Relaxed crystal structures

SnMoO4 (I41/a), relaxed in r2SCAN+rVV10:
{"group": "I4_1/a", "origin": 2, "cell": {"a": 5.35, "c": 11.666}, "sites": [["Sn", "4b", 0, 0.25, 0.625], ["Mo", "4a", 0, 0.25, 0.125], ["O", "16f", 0.2367, 0.1028, 0.0414]]}

Bi2MoO6 (Fmm2), relaxed in r2SCAN+rVV10:
{"group": "Fmm2", "cell": {"a": 5.518, "b": 15.957, "c": 5.58}, "sites": [["Mo", "4a", 0, 0, 0], ["Bi", "8c", 0, 0.3283, 0.0368], ["O", "8c", 0, 0.1131, 0.9212], ["O", "8d", 0.2492, 0, 0.1973], ["O", "8b", 0.25, 0.25, 0.2362]]}

PbMoO4 (I41/amd), relaxed in r2SCAN+rVV10:
{"group": "I4_1/amd", "origin": 2, "cell": {"a": 7.674, "c": 6.875}, "sites": [["Pb", "4a", 0, 0.75, 0.125], ["Mo", "4b", 0, 0.25, 0.375], ["O", "16h", 0, 0.0685, 0.2164]]}

PbMoO4 (P4/nbm), relaxed in r2SCAN+rVV10:
{"group": "P4/nbm", "origin": 2, "cell": {"a": 5.882, "c": 5.069}, "sites": [["Pb", "2a", 0.25, 0.25, 0], ["Mo", "2d", 0.75, 0.25, 0.5], ["O", "8m", 0.0835, 0.9165, 0.2792]]}

SrMoO4 (P4/nbm), relaxed in r2SCAN+rVV10:
{"group": "P4/nbm", "origin": 2, "cell": {"a": 5.838, "c": 5.025}, "sites": [["Sr", "2a", 0.25, 0.25, 0], ["Mo", "2d", 0.75, 0.25, 0.5], ["O", "8m", 0.083, 0.917, 0.2766]]}
